Relaxed structures: P-3m1 SnS2(0001) on F-43m BeSe(111)A

4 cells of SnS2(0001) on 4 of BeSe(111)A, with [2-1-10] along [10-1]; the film is strained by −0.5% and −0.5% in the plane and +0.8% along its normal. The learned potential PET-MAD placed the film on the substrate, for up to three pairs of terminations. DFT then relaxed up to 6 Å on each side of the interface, with the rest of the substrate held and the rest of the film rigid, and the same atoms of each slab alone.

The interface (32 Be, 32 S, 32 Se and 16 Sn atoms), relaxed in r2SCAN+rVV10:
112
Lattice="7.291 0 0 3.6455 6.3142 0 0 0 57.6" pbc="T T F"
Be 1.827 3.153 6.504
Se 5.47 1.049 6.569
Se 1.827 1.054 6.602
Se 3.643 4.205 6.603
Se 7.3 4.203 6.602
Be 3.772 2.031 7.472
Be 7.172 2.031 7.469
Be 5.473 5.257 7.543
Be 9.114 5.4 7.472
Se 3.65 2.103 9.702
Se 7.291 2.102 9.698
Se 5.47 5.261 9.719
Se 9.116 5.264 9.702
Be 3.667 0.012 10.443
Be 7.273 0.012 10.443
Be 5.471 3.134 10.443
Be 1.823 3.156 10.437
Se 0 0 12.667
Se 3.646 0 12.667
Se 1.823 3.157 12.667
Se 5.468 3.157 12.667
Be 1.823 1.052 13.411
Be 5.468 1.052 13.411
Be 3.646 4.209 13.411
Be 7.291 4.209 13.411
Se 1.823 1.052 15.644
Se 5.468 1.052 15.644
Se 3.646 4.209 15.644
Se 7.291 4.209 15.644
Be 3.646 2.105 16.388
Be 7.291 2.105 16.388
Be 5.468 5.262 16.388
Be 9.114 5.262 16.388
Se 3.646 2.105 18.62
Se 7.291 2.105 18.62
Se 5.468 5.262 18.62
Se 9.114 5.262 18.62
Be 0 0 19.364
Be 3.646 0 19.364
Be 1.823 3.157 19.364
Be 5.468 3.157 19.364
Se 0 0 21.597
Se 3.646 0 21.597
Se 1.823 3.157 21.597
Se 5.468 3.157 21.597
Be 1.823 1.052 22.341
Be 5.468 1.052 22.341
Be 3.646 4.209 22.341
Be 7.291 4.209 22.341
Se 1.819 1.051 24.568
Se 5.471 1.051 24.569
Se 3.645 4.214 24.568
Se 7.292 4.211 24.564
Be 3.644 2.105 25.269
Be 7.289 2.11 25.332
Be 5.471 5.26 25.332
Be 9.11 5.261 25.336
Se 7.291 2.046 27.549
Se 3.643 2.106 27.53
Se 5.416 5.293 27.549
Se 9.169 5.296 27.554
Be 9.044 3.198 28.049
Be 7.29 6.237 28.049
Be 5.528 3.193 28.054
S 0.002 0.003 30.314
S 5.475 3.163 30.332
S 9.107 3.162 30.333
S 7.29 6.31 30.333
Sn 1.792 1.037 31.816
Sn 5.502 1.037 31.816
Sn 7.293 4.213 31.841
Sn 3.647 4.25 31.816
S 3.648 2.109 33.231
S 7.296 2.125 33.299
S 5.485 5.26 33.298
S 9.105 5.259 33.298
S 5.452 3.155 36.329
S 9.098 3.155 36.329
S 7.275 6.312 36.329
S 10.92 6.312 36.329
Sn 1.807 1.05 37.8
Sn 5.452 1.05 37.8
Sn 3.629 4.207 37.8
Sn 7.275 4.207 37.8
S 3.63 2.102 39.272
S 7.275 2.102 39.272
S 5.452 5.259 39.272
S 9.098 5.259 39.272
S 5.452 3.155 42.306
S 9.098 3.155 42.306
S 7.275 6.312 42.306
S 10.92 6.312 42.306
Sn 1.807 1.05 43.778
Sn 5.452 1.05 43.778
Sn 3.629 4.207 43.778
Sn 7.275 4.207 43.778
S 3.63 2.102 45.249
S 7.275 2.102 45.249
S 5.452 5.259 45.249
S 9.098 5.259 45.249
S 3.629 0 48.264
S 7.275 0 48.264
S 5.452 3.157 48.264
S 9.097 3.157 48.264
Sn 1.81 1.053 49.734
Sn 5.455 1.053 49.734
Sn 3.632 4.21 49.734
Sn 7.278 4.21 49.734
S 3.633 2.105 51.205
S 7.278 2.105 51.205
S 5.455 5.262 51.205
S 9.101 5.262 51.205

The strained slab of P-3m1 SnS2(0001) alone (32 S and 16 Sn atoms), relaxed in r2SCAN+rVV10:
48
Lattice="7.291 0 0 3.6455 6.3142 0 0 0 34.56" pbc="T T F"
S 3.638 0.006 6.866
S 7.283 0.006 6.866
S 5.461 3.163 6.866
S 9.106 3.163 6.866
Sn 1.816 1.06 8.336
Sn 5.462 1.06 8.336
Sn 3.639 4.217 8.336
Sn 7.285 4.217 8.336
S 3.638 2.11 9.807
S 7.284 2.11 9.807
S 5.461 5.268 9.807
S 9.107 5.268 9.807
S 3.637 0.007 12.817
S 7.283 0.007 12.817
S 5.46 3.164 12.817
S 9.106 3.164 12.817
Sn 1.815 1.059 14.289
Sn 5.46 1.059 14.289
Sn 3.638 4.216 14.289
Sn 7.283 4.216 14.289
S 3.638 2.111 15.76
S 7.283 2.111 15.76
S 5.46 5.268 15.76
S 9.106 5.268 15.76
S 3.637 0.007 18.795
S 7.283 0.007 18.795
S 5.46 3.164 18.795
S 9.106 3.164 18.795
Sn 1.815 1.059 20.267
Sn 5.46 1.059 20.267
Sn 3.638 4.216 20.267
Sn 7.283 4.216 20.267
S 3.638 2.111 21.738
S 7.283 2.111 21.738
S 5.46 5.268 21.738
S 9.106 5.268 21.738
S 3.637 0.009 24.752
S 7.283 0.009 24.752
S 5.46 3.166 24.752
S 9.105 3.166 24.752
Sn 1.818 1.062 26.223
Sn 5.463 1.062 26.223
Sn 3.64 4.219 26.223
Sn 7.286 4.219 26.223
S 3.641 2.114 27.694
S 7.286 2.114 27.694
S 5.463 5.271 27.694
S 9.109 5.271 27.694

The interface (32 Be, 32 S, 32 Se and 16 Sn atoms), relaxed in r2SCAN+rVV10:
112
Lattice="7.291 0 0 3.6455 6.3142 0 0 0 60.48" pbc="T T F"
Se 1.846 1.063 7.134
Se 5.451 1.058 7.128
Se 3.643 4.186 7.128
Be 3.651 2.104 7.996
Be 7.292 1.642 8.056
Be 5.066 5.489 8.055
Be 9.51 5.487 8.053
Se 3.647 2.105 10.23
Se 7.293 2.123 10.205
Se 5.487 5.253 10.206
Se 9.098 5.252 10.202
Be 0 0 10.958
Be 3.647 0.022 10.953
Be 1.843 3.148 10.953
Be 5.451 3.147 10.952
Se 0 0 13.18
Se 3.646 0 13.18
Se 1.823 3.157 13.18
Se 5.468 3.157 13.18
Be 1.823 1.052 13.924
Be 5.468 1.052 13.924
Be 3.646 4.209 13.924
Be 7.291 4.209 13.924
Se 1.823 1.052 16.156
Se 5.468 1.052 16.156
Se 3.646 4.209 16.156
Se 7.291 4.209 16.156
Be 3.646 2.105 16.901
Be 7.291 2.105 16.901
Be 5.468 5.262 16.901
Be 9.114 5.262 16.901
Se 3.646 2.105 19.133
Se 7.291 2.105 19.133
Se 5.468 5.262 19.133
Se 9.114 5.262 19.133
Be 0 0 19.877
Be 3.646 0 19.877
Be 1.823 3.157 19.877
Be 5.468 3.157 19.877
Se 0 0 22.109
Se 3.646 0 22.109
Se 1.823 3.157 22.109
Se 5.468 3.157 22.109
Be 1.823 1.052 22.854
Be 5.468 1.052 22.854
Be 3.646 4.209 22.854
Be 7.291 4.209 22.854
Se 1.821 1.095 25.055
Se 3.588 4.157 25.055
Se 7.345 4.157 25.055
Se 5.466 1.033 25.157
Be 5.466 5.241 25.434
Be 3.658 2.071 25.94
Be 7.274 2.071 25.94
Be 9.111 5.257 25.938
Se 5.464 5.222 27.496
Se 3.667 2.044 28.29
Se 7.262 2.045 28.29
Se 9.109 5.252 28.288
Be 1.819 3.116 28.47
Be 5.463 3.501 28.848
Be 3.986 6.061 28.864
Be 6.939 6.06 28.866
Se 5.458 5.179 30.419
S 3.562 3.941 32.937
S 7.263 3.936 32.942
S 5.411 0.804 32.953
S 1.763 0.857 32.959
Sn 3.584 1.86 34.444
Sn 7.238 1.86 34.449
Sn 5.411 5.015 34.358
Sn 9.056 5.007 34.428
S 1.768 2.919 35.925
S 5.409 2.929 35.876
S 3.601 6.051 35.873
S 7.22 6.053 35.872
S 3.585 1.845 38.978
S 7.231 1.845 38.978
S 5.408 5.002 38.978
S 9.053 5.002 38.978
Sn 1.763 2.898 40.449
Sn 5.408 2.898 40.449
Sn 3.585 6.055 40.449
Sn 7.231 6.055 40.449
S 1.763 0.793 41.921
S 5.408 0.793 41.921
S 3.585 3.95 41.921
S 7.231 3.95 41.921
S 3.585 1.845 44.955
S 7.231 1.845 44.955
S 5.408 5.002 44.955
S 9.053 5.002 44.955
Sn 1.763 2.898 46.427
Sn 5.408 2.898 46.427
Sn 3.585 6.055 46.427
Sn 7.231 6.055 46.427
S 1.763 0.793 47.898
S 5.408 0.793 47.898
S 3.585 3.95 47.898
S 7.231 3.95 47.898
S 3.585 1.848 50.913
S 7.231 1.848 50.913
S 5.408 5.005 50.913
S 9.053 5.005 50.913
Sn 1.765 2.901 52.383
Sn 5.411 2.901 52.383
Sn 3.588 6.058 52.383
Sn 7.234 6.058 52.383
S 1.766 0.795 53.854
S 5.411 0.795 53.854
S 3.588 3.953 53.854
S 7.234 3.953 53.854
